Relaxed structures from a DFT study of Ge on In's site at the intrinsic stacking fault on (111) in InAs (F-43m)

They can include metastable forms, forms that only their symmetry keeps from distorting, and reference structures, such as a clean host or a free molecule. Many lattices were held, and may come from another functional. Learned potentials proposed many of the starting structures, and made any amorphous part.

A periodic cell with the fault and a point defect at one site (96 As, 1 Ge and 95 In atoms, charge +1), relaxed in r2SCAN:
192
Lattice="13.0058 -7.5089 0 0 15.0178 0 0 0 28.3332" pbc="T T T"
As 6.506 -3.754 2.649
As 10.835 -3.75 2.64
As 0.001 0.001 2.645
As 4.337 0.001 2.642
As 8.673 0 2.649
As 2.169 3.756 2.642
As 6.51 3.759 2.64
As 10.838 3.755 2.649
As 0.002 7.512 2.65
As 4.336 7.512 2.649
As 8.67 7.509 2.649
As 2.169 11.259 2.64
In 8.674 -5.007 3.533
In 13.003 -5.001 3.517
In 10.842 -1.251 3.532
In 6.504 -1.249 3.525
In 4.342 2.507 3.515
In 8.671 2.502 3.532
In 2.17 6.258 3.525
In 6.502 6.259 3.532
In 10.84 6.259 3.525
In 0.001 10.016 3.533
In 4.338 10.016 3.532
In 2.17 13.762 3.517
As 8.676 -5.011 6.195
As 12.999 -5.001 6.176
As 6.506 -1.252 6.185
As 10.846 -1.252 6.195
As 4.345 2.509 6.175
As 8.666 2.499 6.194
As 2.169 6.26 6.186
As 6.498 6.256 6.194
As 10.838 6.257 6.186
As -0.001 10.019 6.195
As 4.338 10.019 6.195
As 2.169 13.758 6.176
In 2.17 1.253 7.007
In 4.339 -2.493 7.075
In 8.674 -2.504 7.063
In 6.498 1.245 7.075
In 10.839 1.252 7.072
In 0.01 5.005 7.075
In 4.327 5.005 7.075
In 8.67 5.006 7.064
In 13.004 5.016 7.076
In 2.169 8.764 7.063
In 6.504 8.76 7.072
In 10.846 8.754 7.076
As 4.335 -2.488 9.742
As 8.668 -2.502 9.721
As 6.49 1.243 9.742
As 2.167 1.251 9.668
As 10.837 1.251 9.733
As 0.012 4.998 9.742
As 4.322 4.998 9.742
As 8.672 5.006 9.722
As 13.005 5.02 9.743
As 2.168 8.758 9.722
As 6.502 8.759 9.733
As 10.85 8.752 9.743
In 6.503 -3.752 10.613
In 10.836 -3.754 10.597
In 0.037 0.021 10.613
In 4.299 0.021 10.613
In 8.667 -0.002 10.615
In 2.167 3.712 10.613
In 6.504 3.755 10.596
In 10.837 3.757 10.615
In 0.003 7.507 10.613
In 4.332 7.507 10.615
In 8.672 7.506 10.615
In 2.167 11.261 10.597
As 6.47 -3.729 13.278
As 10.813 -3.743 13.261
As 8.631 0.012 13.28
As 0.134 0.077 13.326
As 4.2 0.077 13.327
As 2.167 3.598 13.327
As 6.524 3.766 13.26
As 10.868 3.779 13.28
As 0.006 7.467 13.278
As 4.327 7.468 13.28
As 8.707 7.521 13.28
As 2.166 11.235 13.261
In 10.865 -6.22 14.184
In 8.648 -2.493 14.175
In 12.984 -2.549 14.184
In 10.837 1.25 14.159
Ge 2.167 1.25 14.159
In 6.473 1.29 14.184
In 4.354 4.96 14.184
In 8.688 5.015 14.175
In 2.165 8.736 14.175
In 6.501 8.76 14.159
In 0.047 12.519 14.183
In 4.285 12.518 14.184
As 2.166 1.25 16.658
As 10.828 -6.251 16.832
As 8.669 -2.504 16.831
As 12.993 -2.501 16.832
As 6.51 1.259 16.833
As 10.837 1.251 16.818
As 4.346 5.008 16.833
As 8.669 5.005 16.831
As 2.166 8.758 16.831
As 6.502 8.759 16.818
As 0.001 12.502 16.832
As 4.331 12.502 16.833
In 10.831 -3.752 17.729
In 4.341 -0.005 17.662
In 8.678 -0.003 17.716
In 13.002 0.008 17.716
In 10.831 3.748 17.716
In 2.167 3.761 17.662
In 6.508 3.757 17.732
In 4.336 7.516 17.716
In 8.661 7.505 17.716
In 12.996 7.503 17.662
In 2.167 11.255 17.729
In 6.509 11.256 17.716
As 0.02 0.011 20.319
As 4.313 0.011 20.319
As 2.166 3.729 20.319
As 10.833 -3.753 20.374
As 8.667 0.004 20.364
As 13.002 -0.006 20.363
As 6.506 3.756 20.376
As 10.843 3.754 20.364
As 4.338 7.503 20.364
As 8.672 7.513 20.364
As 2.167 11.257 20.374
As 6.497 11.263 20.364
In 6.487 -1.243 21.224
In -0.001 2.502 21.241
In 4.334 2.502 21.241
In 2.168 6.239 21.224
In 10.853 6.266 21.224
In 2.167 13.765 21.241
In 8.664 -5.003 21.255
In 10.833 -1.249 21.255
In 8.676 2.505 21.256
In 6.508 6.26 21.256
In -0.001 10.005 21.255
In 4.335 10.005 21.255
As 8.669 -5.004 23.905
As 10.836 -1.251 23.905
As 2.169 -1.249 23.893
As 6.494 -1.245 23.881
As 0.002 2.503 23.893
As 4.333 2.502 23.893
As 8.674 2.505 23.906
As 2.169 6.247 23.881
As 6.506 6.26 23.906
As 10.849 6.264 23.881
As 0 10.01 23.905
As 4.335 10.009 23.905
In 10.841 -6.256 24.782
In 4.336 -2.502 24.781
In 8.661 -2.497 24.778
In 2.168 1.251 24.783
In 6.502 1.254 24.781
In 10.84 1.251 24.791
In 0.001 5.006 24.781
In 4.337 5.005 24.781
In 8.681 5.012 24.777
In 2.167 8.75 24.778
In 6.504 8.762 24.791
In 0.002 12.517 24.782
As 10.839 -6.257 27.437
As 4.336 -2.502 27.436
As 8.666 -2.499 27.434
As 2.168 1.252 27.437
As 6.504 1.253 27.436
As 10.839 1.252 27.444
As 0.001 5.007 27.436
As 4.337 5.007 27.436
As 8.677 5.01 27.433
As 2.168 8.756 27.434
As 6.503 8.762 27.445
As 0.001 12.516 27.437
In 6.503 -3.753 28.325
In 10.836 -3.752 28.315
In 0.001 0.001 28.322
In 4.336 0.001 28.318
In 8.67 0.001 28.323
In 2.169 3.756 28.318
In 6.509 3.758 28.315
In 10.84 3.756 28.324
In 0.001 7.509 28.325
In 4.336 7.509 28.324
In 8.672 7.51 28.324
In 2.168 11.26 28.315

A periodic cell with the fault and a point defect at one site (96 As, 1 Ge and 95 In atoms, charge +1), relaxed in r2SCAN:
192
Lattice="13.0058 -7.5089 0 0 15.0178 0 0 0 28.3332" pbc="T T T"
As 10.838 -3.75 2.648
As 0.001 0 2.643
As 4.34 0 2.647
As 8.672 0 2.641
As 2.17 3.759 2.648
As 10.837 3.751 2.648
As 4.336 7.509 2.641
As 8.667 7.509 2.648
As 2.171 11.26 2.648
As 6.519 -3.763 2.657
As 6.489 3.746 2.657
As 0.001 7.527 2.657
In 2.171 -1.252 3.511
In 6.509 -1.256 3.523
In 10.841 -1.244 3.523
In 0.001 2.506 3.511
In 8.665 2.501 3.523
In 2.167 6.265 3.523
In 6.499 6.253 3.523
In 10.837 6.256 3.512
In 4.343 10.01 3.523
In 8.687 -5.014 3.551
In 4.321 2.494 3.551
In 0.001 10.03 3.551
As 8.697 -5.022 6.224
As 2.179 -1.258 6.176
As 6.515 -1.258 6.183
As 10.837 -1.237 6.183
As -0.001 2.517 6.176
As 4.308 2.488 6.223
As 8.658 2.496 6.183
As 2.168 6.271 6.183
As 6.49 6.251 6.183
As 10.825 6.25 6.177
As 0 10.043 6.224
As 4.347 10.004 6.183
In 10.88 -6.282 7.072
In 4.35 -2.511 7.052
In 8.683 -2.505 7.071
In 2.125 1.228 7.071
In 6.494 1.242 7.072
In 10.834 1.264 7.071
In 0 5.024 7.052
In 4.322 5.004 7.072
In 8.655 4.997 7.053
In 2.172 8.773 7.072
In 6.512 8.751 7.071
In 0 12.564 7.072
As 4.354 -2.515 9.708
As 8.701 -2.525 9.728
As 13.004 -2.479 9.708
As 6.466 1.234 9.728
As 10.84 1.291 9.728
As 4.302 4.984 9.728
As 8.648 4.994 9.708
As 6.537 8.744 9.728
As 2.164 8.798 9.728
As 10.969 -6.334 9.778
As 2.036 1.177 9.777
As 13.004 5.157 9.778
In 6.522 -3.766 10.616
In 10.883 -3.76 10.634
Ge 0.001 0 10.609
In 4.306 -0.038 10.635
In 8.67 0 10.616
In 6.481 3.742 10.616
In 2.119 3.75 10.635
In 10.818 3.798 10.635
In -0.001 7.533 10.616
In 4.335 7.509 10.617
In 8.698 7.471 10.635
In 2.185 11.306 10.634
As 13.003 7.508 13.111
As 10.837 -3.743 13.282
As 4.343 -0.008 13.283
As 8.669 -0.001 13.275
As 13.004 -0.001 13.273
As 10.825 3.749 13.283
As 2.164 3.766 13.283
As 6.501 3.754 13.273
As 4.333 7.508 13.275
As 8.659 7.501 13.283
As 2.177 11.257 13.282
As 6.5 11.263 13.272
In 2.173 1.255 14.117
In 13.003 4.995 14.117
In 10.827 8.764 14.118
In 8.658 -2.5 14.173
In 13.003 -2.496 14.182
In 10.838 1.239 14.173
In 6.509 1.257 14.173
In 4.343 5.009 14.173
In 8.661 5.001 14.182
In 2.163 8.749 14.173
In 6.492 8.767 14.173
In 4.339 12.51 14.182
As 10.855 -6.268 16.783
As 4.339 -2.506 16.833
As 8.672 -2.505 16.828
As 2.15 1.241 16.783
As 6.501 1.25 16.828
As 10.838 1.253 16.828
As 0 5.01 16.833
As 4.333 5.004 16.828
As 8.666 5.003 16.833
As 2.168 8.762 16.828
As 6.504 8.759 16.828
As 0 12.534 16.783
In 6.508 -3.758 17.718
In 10.841 -3.766 17.696
In 0 0 17.718
In 4.324 0.002 17.696
In 8.671 0 17.715
In 2.165 3.743 17.696
In 6.498 3.751 17.718
In 10.846 3.762 17.696
In 0 7.514 17.718
In 4.335 7.508 17.715
In 8.681 7.511 17.696
In 2.159 11.271 17.696
As 8.677 7.512 20.35
As 6.503 -3.755 20.366
As 10.839 -3.761 20.35
As 0.001 0 20.365
As 4.331 0.003 20.35
As 8.671 -0.001 20.364
As 2.169 3.747 20.35
As 6.505 3.755 20.366
As 10.845 3.757 20.35
As 0.001 7.508 20.367
As 4.336 7.509 20.364
As 2.163 11.266 20.35
In 8.672 -5.007 21.246
In 2.171 -1.253 21.246
In 10.839 -1.258 21.242
In 6.499 -1.248 21.242
In 0.001 2.505 21.246
In 4.336 2.502 21.246
In 8.677 2.506 21.242
In 2.169 6.251 21.242
In 6.509 6.261 21.242
In 10.837 6.256 21.245
In 0.001 10.012 21.246
In 4.331 10.015 21.242
As 8.674 -5.007 23.899
As 2.171 -1.253 23.901
As 10.84 -1.255 23.897
As 6.502 -1.25 23.897
As 0.002 2.505 23.901
As 4.336 2.502 23.899
As 8.676 2.505 23.897
As 2.17 6.254 23.898
As 6.508 6.26 23.897
As 10.838 6.256 23.901
As 0.002 10.013 23.899
As 4.334 10.014 23.897
In 10.841 -6.258 24.782
In 4.339 -2.504 24.788
In 8.67 -2.503 24.779
In 10.842 1.249 24.779
In 2.169 1.251 24.782
In 6.507 1.254 24.779
In 0.002 5.008 24.788
In 4.34 5.006 24.779
In 8.671 5.005 24.788
In 2.169 8.758 24.779
In 6.504 8.763 24.779
In 0.002 12.516 24.782
As 10.84 -6.257 27.44
As 4.342 -2.505 27.447
As 8.673 -2.503 27.437
As 2.17 1.252 27.439
As 6.506 1.252 27.437
As 10.841 1.252 27.437
As 0.002 5.011 27.447
As 4.338 5.006 27.437
As 8.668 5.003 27.447
As 2.17 8.761 27.437
As 6.505 8.761 27.436
As 0.002 12.514 27.44
In 6.512 -3.758 28.327
In 10.84 -3.753 28.319
In 0.002 0 28.317
In 4.339 0.001 28.319
In 8.673 0 28.317
In 2.171 3.755 28.319
In 6.498 3.75 28.327
In 10.841 3.753 28.32
In 0.003 7.518 28.328
In 4.338 7.51 28.317
In 8.672 7.51 28.32
In 2.17 11.263 28.32

A periodic cell with the fault and a point defect at one site (96 As, 1 Ge and 95 In atoms, charge +1), relaxed in r2SCAN:
192
Lattice="13.0058 -7.5089 0 0 15.0178 0 0 0 28.3332" pbc="T T T"
In 8.67 0 -0.001
In 4.335 7.509 -0.001
As 6.496 -3.751 2.641
As 10.837 -3.755 2.641
As 0 0 2.645
As 4.335 -0.001 2.641
As 2.167 3.754 2.641
As 6.509 3.758 2.64
As 10.838 3.753 2.641
As -0.001 7.501 2.64
As 8.67 7.509 2.641
As 2.167 11.262 2.641
As 8.67 -0.001 2.653
As 4.335 7.508 2.653
In 8.666 -5.004 3.52
In 2.169 -1.253 3.525
In 6.501 -1.251 3.532
In 10.838 -1.254 3.532
In -0.001 2.504 3.525
In 4.339 2.505 3.52
In 8.672 2.504 3.532
In 2.167 6.255 3.532
In 6.505 6.258 3.532
In 10.837 6.256 3.525
In 0 10.006 3.519
In 4.334 10.012 3.533
As 8.665 -5.003 6.178
As 2.168 -1.253 6.182
As 6.502 -1.255 6.191
As 10.84 -1.252 6.191
As 0 2.503 6.182
As 4.341 2.505 6.178
As 8.669 2.503 6.191
As 2.165 6.257 6.191
As 6.503 6.254 6.191
As 10.837 6.256 6.182
As 0 10.004 6.178
As 4.337 10.012 6.191
In 10.833 -6.255 7.052
In 4.333 -2.503 7.074
In 8.673 -2.504 7.071
In 6.502 1.248 7.07
In 2.173 1.254 7.052
In 10.837 1.253 7.07
In 0 5.002 7.074
In 4.332 5.005 7.07
In 8.673 5.006 7.074
In 2.169 8.762 7.071
In 6.505 8.757 7.07
In 0 12.508 7.052
As 10.833 -6.254 9.711
As 4.333 -2.502 9.735
As 8.677 -2.505 9.731
As 6.501 1.247 9.73
As 2.176 1.255 9.711
As 10.838 1.256 9.73
As 0.001 5.002 9.735
As 4.331 5.004 9.73
As 8.675 5.007 9.735
As 2.171 8.765 9.731
As 6.508 8.756 9.73
As 0.001 12.507 9.71
In 6.506 -3.756 10.605
In 10.842 -3.762 10.62
In 0.002 -0.001 10.552
In 4.33 0.002 10.62
In 8.672 0 10.613
In 2.167 3.747 10.62
In 6.503 3.753 10.605
In 10.845 3.759 10.62
In 0.002 7.51 10.605
In 4.337 7.508 10.613
In 8.679 7.511 10.62
In 2.164 11.268 10.62
As 0.001 0 13.221
As 6.503 -3.755 13.272
As 10.838 -3.77 13.295
As 4.323 0.008 13.295
As 8.671 0 13.282
As 2.169 3.739 13.295
As 6.504 3.754 13.272
As 10.852 3.761 13.295
As 0.001 7.508 13.272
As 4.336 7.509 13.283
As 8.684 7.516 13.295
As 2.155 11.27 13.295
In 10.875 -6.279 14.165
In 4.336 -2.504 14.152
In 8.669 -2.507 14.162
In 2.132 1.23 14.165
In 6.501 1.254 14.162
In 10.842 1.251 14.162
In 0 5.006 14.152
In 4.338 5.002 14.162
In 8.67 5.005 14.152
In 2.164 8.76 14.162
In 6.505 8.763 14.162
In 0 12.556 14.165
As 4.356 -2.515 16.817
As 8.701 -2.527 16.827
As 6.468 1.239 16.827
As 10.847 1.289 16.826
As 0.001 5.029 16.817
As 4.308 4.982 16.827
As 8.652 4.994 16.817
As 6.54 8.748 16.827
As 2.162 8.797 16.827
As 10.974 -6.335 16.877
As 2.035 1.174 16.877
As 0.001 12.67 16.877
In 6.524 -3.765 17.718
In 10.882 -3.762 17.728
Ge 0.002 0 17.711
In 4.309 -0.033 17.728
In 8.672 0.001 17.703
In 2.126 3.748 17.728
In 6.485 3.743 17.718
In 10.825 3.796 17.728
In 0.002 7.532 17.718
In 4.338 7.509 17.703
In 8.7 7.476 17.728
In 2.184 11.304 17.728
As 0 0.001 20.199
As 6.502 -3.753 20.366
As 10.827 -3.749 20.369
As 4.345 0.008 20.369
As 8.671 0.001 20.355
As 10.84 3.743 20.369
As 2.179 3.76 20.369
As 6.504 3.756 20.366
As 0.001 7.508 20.366
As 4.336 7.51 20.355
As 8.661 7.517 20.369
As 2.166 11.252 20.369
In 2.178 -1.257 21.2
In 0 2.515 21.201
In 10.829 6.252 21.201
In 8.663 -5.001 21.263
In 6.512 -1.253 21.255
In 10.837 -1.241 21.255
In 4.344 2.508 21.263
In 8.664 2.497 21.255
In 2.17 6.268 21.255
In 6.494 6.256 21.255
In 0 10.003 21.264
In 4.343 10.006 21.255
As 8.667 -5.004 23.91
As 10.835 -1.256 23.903
As 2.146 -1.239 23.858
As 6.5 -1.245 23.903
As 0 2.479 23.858
As 4.337 2.505 23.909
As 8.676 2.503 23.903
As 2.171 6.253 23.903
As 6.505 6.263 23.903
As 10.859 6.27 23.859
As 0 10.009 23.91
As 4.329 10.012 23.903
In 10.839 -6.257 24.781
In 4.32 -2.493 24.763
In 8.665 -2.5 24.794
In 10.839 1.246 24.794
In 2.167 1.252 24.781
In 6.508 1.257 24.794
In 0 4.989 24.763
In 4.341 5.008 24.793
In 8.686 5.015 24.763
In 2.166 8.755 24.794
In 6.498 8.765 24.794
In 0 12.516 24.781
As 10.84 -6.259 27.433
As 4.326 -2.498 27.419
As 8.667 -2.502 27.444
As 2.166 1.25 27.433
As 10.838 1.248 27.444
As 6.505 1.254 27.444
As 0 4.995 27.419
As 4.338 5.007 27.444
As 8.68 5.011 27.419
As 2.167 8.757 27.444
As 6.5 8.762 27.444
As 0.001 12.517 27.433
In 10.838 -3.755 28.319
In 6.493 -3.749 28.318
In 0 0 28.325
In 4.335 0 28.319
In 2.168 3.754 28.319
In 6.513 3.761 28.318
In 10.839 3.755 28.319
In 0 7.497 28.318
In 8.672 7.509 28.319
In 2.168 11.263 28.319

A periodic cell with the fault and a point defect at one site (96 As, 1 Ge and 95 In atoms, charge +1), relaxed in r2SCAN:
192
Lattice="13.0058 -7.5089 0 0 15.0178 0 0 0 28.3332" pbc="T T T"
In 6.512 -3.76 -0.001
In 10.832 -3.748 0.007
In 8.679 -0.003 0
In 10.831 3.75 0
In 6.513 3.761 0.008
In -0.001 7.521 -0.001
In 4.337 7.519 0
In 8.662 7.507 0.001
In 2.169 11.256 0.007
As 6.501 -3.753 2.647
As 0.023 0.014 2.604
As 4.317 0.013 2.604
As 8.67 0.005 2.647
As 2.169 3.733 2.604
As 10.844 3.756 2.648
As 0 7.507 2.647
As 4.339 7.507 2.648
As 8.675 7.514 2.648
As 10.837 -3.751 2.654
As 6.507 3.757 2.654
As 2.169 11.262 2.654
In 8.669 -5.002 3.538
In 2.17 -1.25 3.525
In 6.49 -1.241 3.509
In 10.836 -1.248 3.538
In 0.002 2.505 3.525
In 4.336 2.504 3.525
In 8.676 2.507 3.538
In 2.17 6.242 3.509
In 6.509 6.261 3.538
In 10.856 6.268 3.509
In 0.002 10.009 3.539
In 4.337 10.009 3.538
As 8.67 -5.004 6.189
As 2.169 -1.248 6.178
As 6.496 -1.246 6.166
As 10.839 -1.249 6.188
As 0.004 2.502 6.178
As 4.335 2.503 6.177
As 8.674 2.505 6.188
As 2.169 6.249 6.166
As 6.506 6.259 6.188
As 10.85 6.264 6.166
As 0.002 10.01 6.189
As 4.338 10.011 6.188
In 10.841 -6.256 7.065
In 4.336 -2.501 7.065
In 8.665 -2.496 7.061
In 2.17 1.253 7.069
In 6.503 1.252 7.065
In 10.84 1.253 7.076
In 0.003 5.005 7.065
In 4.336 5.006 7.065
In 8.682 5.012 7.06
In 2.17 8.752 7.061
In 6.505 8.761 7.076
In 0.003 12.516 7.065
As 10.839 -6.258 9.719
As 4.337 -2.503 9.719
As 8.668 -2.501 9.716
As 2.169 1.251 9.722
As 6.504 1.25 9.72
As 10.839 1.251 9.729
As 0.002 5.005 9.719
As 4.335 5.006 9.72
As 8.676 5.008 9.715
As 2.169 8.756 9.716
As 6.504 8.759 9.729
As 0.001 12.514 9.719
In 6.505 -3.753 10.61
In 10.837 -3.753 10.602
In 0.001 0 10.608
In 4.337 -0.001 10.611
In 8.67 -0.002 10.613
In 2.169 3.755 10.611
In 6.507 3.756 10.601
In 10.839 3.756 10.613
In 0.003 7.508 10.61
In 4.335 7.508 10.613
In 8.674 7.507 10.613
In 2.169 11.26 10.602
As 6.505 -3.754 13.275
As 10.838 -3.756 13.268
As 4.336 -0.002 13.275
As 8.669 -0.005 13.278
As 2.167 3.755 13.275
As 6.502 3.753 13.267
As 10.835 3.755 13.278
As 0.002 7.508 13.276
As 4.331 7.508 13.278
As 8.671 7.504 13.278
As 13.004 7.507 13.273
As 2.167 11.262 13.268
In 10.837 -6.257 14.158
In 8.674 -2.508 14.166
In 13.002 -2.505 14.159
In 2.166 1.249 14.153
In 10.837 1.249 14.155
In 6.502 1.253 14.159
In 4.337 5.003 14.159
In 8.664 5.001 14.167
In 2.166 8.765 14.166
In 6.502 8.759 14.155
In 0.001 12.512 14.158
In 4.333 12.511 14.159
As 8.685 -2.513 16.836
As 13.004 -2.5 16.827
As 6.506 1.25 16.827
As 2.167 1.25 16.82
As 10.837 1.25 16.82
As 4.336 5.008 16.827
As 8.655 4.996 16.837
As 13.002 5.001 16.826
As 2.167 8.776 16.836
As 6.502 8.758 16.82
As 10.833 8.758 16.826
As 4.337 12.51 16.827
In 6.51 -3.758 17.7
In 10.853 -3.765 17.728
In 4.336 -0.003 17.689
In 8.675 -0.006 17.702
In 6.487 3.744 17.729
In 2.167 3.755 17.689
In 10.831 3.751 17.702
In 0.001 7.515 17.7
In 4.333 7.514 17.702
In 8.665 7.503 17.702
In 13.004 7.507 17.687
In 2.167 11.28 17.728
As 10.864 -3.771 20.4
As 4.346 -0.009 20.353
As 8.68 -0.007 20.361
As 6.473 3.737 20.4
As 10.826 3.747 20.361
As 2.166 3.768 20.353
As -0.001 7.52 20.36
As 4.334 7.52 20.361
As 8.658 7.502 20.361
As 12.992 7.5 20.351
As 2.167 11.294 20.4
As 6.512 11.256 20.36
In 6.516 -1.261 21.234
In 10.849 -1.255 21.247
In 2.166 -1.203 21.249
In 0.041 2.477 21.249
In 4.29 2.477 21.249
In 8.661 2.494 21.247
In 13.002 2.513 21.246
In 10.823 6.248 21.233
In 2.167 6.273 21.234
In 6.49 6.253 21.247
In 4.338 10.022 21.247
In 8.678 10.003 21.246
As 8.705 -5.021 23.904
As 6.521 -1.262 23.891
As 10.868 -1.273 23.904
As 8.636 2.488 23.904
As 6.473 6.235 23.904
As 10.82 6.247 23.891
As 2.167 6.279 23.892
As 0.004 10.049 23.903
As 4.331 10.049 23.904
As 2.167 -1.099 23.955
As 0.132 2.427 23.955
As 4.205 2.428 23.955
In 4.35 -2.463 24.807
In 8.69 -2.514 24.791
In 6.476 1.218 24.807
Ge 2.17 1.253 24.787
In 10.839 1.252 24.785
In 0.042 4.999 24.807
In 4.293 4.999 24.807
In 8.651 4.995 24.791
In 12.991 5.046 24.807
In 10.866 8.728 24.807
In 2.168 8.784 24.791
In 6.504 8.761 24.785
As 2.168 1.252 27.275
As 10.829 -6.25 27.448
As 8.671 -2.502 27.441
As 12.997 -2.496 27.448
As 6.512 1.259 27.448
As 10.838 1.253 27.436
As 4.346 5.011 27.448
As 8.673 5.008 27.441
As 2.168 8.761 27.441
As 6.503 8.761 27.436
As 0.002 12.504 27.448
As 4.336 12.505 27.448
In 4.344 -0.003 28.28
In 2.168 3.765 28.28
In 12.997 7.504 28.28

A periodic cell with the fault and a point defect at one site (96 As, 1 Ge and 95 In atoms, charge +1), relaxed in r2SCAN:
192
Lattice="13.0058 -7.5089 0 0 15.0178 0 0 0 28.3332" pbc="T T T"
In 10.881 -3.76 0.014
In 4.308 -0.032 0.014
In 2.125 3.749 0.014
In 6.483 3.745 -0.003
In 10.824 3.797 0.013
In 8.699 7.477 0.014
In 2.183 11.305 0.013
As 0 0.001 2.482
As 6.502 -3.753 2.647
As 8.671 0.001 2.641
As 6.504 3.756 2.647
As 0 7.509 2.647
As 4.336 7.51 2.641
As 10.829 -3.749 2.655
As 4.344 0.007 2.654
As 10.839 3.745 2.654
As 2.178 3.76 2.654
As 8.662 7.516 2.655
As 2.168 11.254 2.654
In 8.664 -5 3.545
In 2.177 -1.255 3.488
In 6.513 -1.254 3.539
In 10.837 -1.24 3.539
In 0.001 2.514 3.488
In 4.344 2.508 3.546
In 8.664 2.498 3.539
In 2.17 6.268 3.539
In 6.494 6.255 3.539
In 10.83 6.253 3.488
In 0.001 10.004 3.545
In 4.344 10.007 3.539
As 2.147 -1.24 6.145
As 0 2.479 6.145
As 10.86 6.269 6.145
As 8.668 -5.004 6.192
As 10.837 -1.255 6.187
As 6.501 -1.248 6.187
As 4.339 2.505 6.192
As 8.675 2.503 6.187
As 2.17 6.254 6.187
As 6.506 6.261 6.187
As 0.001 10.008 6.192
As 4.332 10.012 6.187
In 4.321 -2.494 7.049
In 0.001 4.988 7.049
In 8.687 5.015 7.049
In 10.838 -6.257 7.065
In 8.668 -2.501 7.077
In 10.84 1.247 7.077
In 2.169 1.252 7.065
In 6.507 1.254 7.078
In 4.34 5.008 7.077
In 2.168 8.756 7.077
In 6.5 8.763 7.078
In 0.001 12.514 7.065
As 10.84 -6.259 9.716
As 4.327 -2.498 9.705
As 8.67 -2.503 9.726
As 2.166 1.25 9.716
As 10.839 1.25 9.726
As 6.504 1.251 9.726
As 0.001 4.995 9.704
As 4.337 5.006 9.726
As 8.68 5.011 9.705
As 2.168 8.759 9.726
As 6.502 8.76 9.727
As 0.001 12.516 9.716
In 10.84 -3.756 10.61
In 6.495 -3.75 10.603
In 0.001 -0.001 10.61
In 4.334 0 10.61
In 8.671 0 10.617
In 2.167 3.752 10.61
In 6.512 3.759 10.603
In 10.84 3.756 10.611
In 0.001 7.499 10.603
In 4.336 7.509 10.617
In 8.673 7.508 10.61
In 2.168 11.265 10.61
As 6.499 -3.754 13.267
As 10.839 -3.756 13.272
As 4.334 -0.003 13.272
As 8.67 -0.001 13.277
As 2.165 3.753 13.272
As 6.505 3.755 13.267
As 10.836 3.755 13.273
As -0.001 7.504 13.266
As 4.335 7.508 13.277
As 8.671 7.506 13.272
As 2.168 11.264 13.272
As 0 15.016 13.272
In 8.668 -2.507 14.157
In 10.84 1.25 14.157
In 2.167 1.25 14.159
In 6.501 1.253 14.157
In -0.001 5.006 14.166
In 4.336 5.003 14.157
In 8.668 5.004 14.166
In 2.163 8.759 14.157
In 6.503 8.762 14.157
In 10.837 8.759 14.159
In -0.001 12.513 14.159
In 4.335 12.513 14.166
As 10.836 -6.256 16.824
As 4.339 -2.505 16.832
As 8.67 -2.503 16.821
As 2.168 1.253 16.824
As 6.502 1.253 16.822
As 10.838 1.253 16.822
As -0.001 5.012 16.832
As 4.335 5.006 16.822
As 8.665 5.004 16.832
As 2.166 8.762 16.822
As 6.503 8.762 16.822
As -0.001 12.514 16.824
In 6.51 -3.757 17.713
In 10.836 -3.753 17.704
In 0 0.001 17.697
In 4.336 0.002 17.704
In 8.67 0.001 17.699
In 2.168 3.756 17.704
In 6.495 3.752 17.713
In 10.838 3.754 17.704
In 0 7.517 17.713
In 4.335 7.51 17.699
In 8.669 7.511 17.704
In 2.167 11.263 17.704
As 13.004 -7.509 20.357
As 6.517 -3.762 20.374
As 10.836 -3.749 20.364
As 4.339 0 20.364
As 8.67 0.001 20.356
As 6.487 3.746 20.375
As 2.168 3.759 20.364
As 10.834 3.752 20.364
As -0.001 7.527 20.374
As 4.334 7.51 20.356
As 8.665 7.509 20.365
As 2.17 11.261 20.364
In 2.168 -1.252 21.227
In 6.508 -1.256 21.24
In 10.839 -1.243 21.24
In -0.001 2.505 21.227
In 8.663 2.501 21.241
In 2.166 6.265 21.24
In 6.496 6.253 21.24
In 10.836 6.257 21.228
In 4.342 10.01 21.24
In 8.686 -5.014 21.266
In 4.318 2.495 21.266
In -0.001 10.031 21.266
As 8.698 -5.02 23.938
As 2.18 -1.257 23.892
As 6.514 -1.256 23.9
As 10.837 -1.237 23.9
As -0.001 2.519 23.892
As 4.307 2.488 23.938
As 8.659 2.498 23.9
As 2.168 6.272 23.9
As 6.491 6.253 23.9
As 10.825 6.252 23.893
As 0 10.045 23.938
As 4.346 10.007 23.9
In 10.881 -6.28 24.789
In 4.349 -2.51 24.772
In 8.682 -2.504 24.786
In 2.125 1.228 24.788
In 6.494 1.244 24.786
In 10.835 1.265 24.786
In 0 5.024 24.772
In 4.323 5.004 24.786
In 8.656 4.999 24.773
In 2.171 8.774 24.786
In 6.512 8.753 24.786
In 0 12.566 24.788
As 4.354 -2.513 27.43
As 8.701 -2.523 27.443
As 6.468 1.238 27.443
As 10.843 1.291 27.443
As 0 5.029 27.43
As 4.305 4.985 27.443
As 8.651 4.997 27.43
As 6.538 8.747 27.443
As 2.164 8.799 27.443
As 10.969 -6.332 27.495
As 2.038 1.178 27.495
As 0 12.667 27.495
In 6.523 -3.764 28.33
Ge 0.002 0.002 28.325
In 8.671 0.002 28.323
In 0 7.534 28.33
In 4.336 7.51 28.323
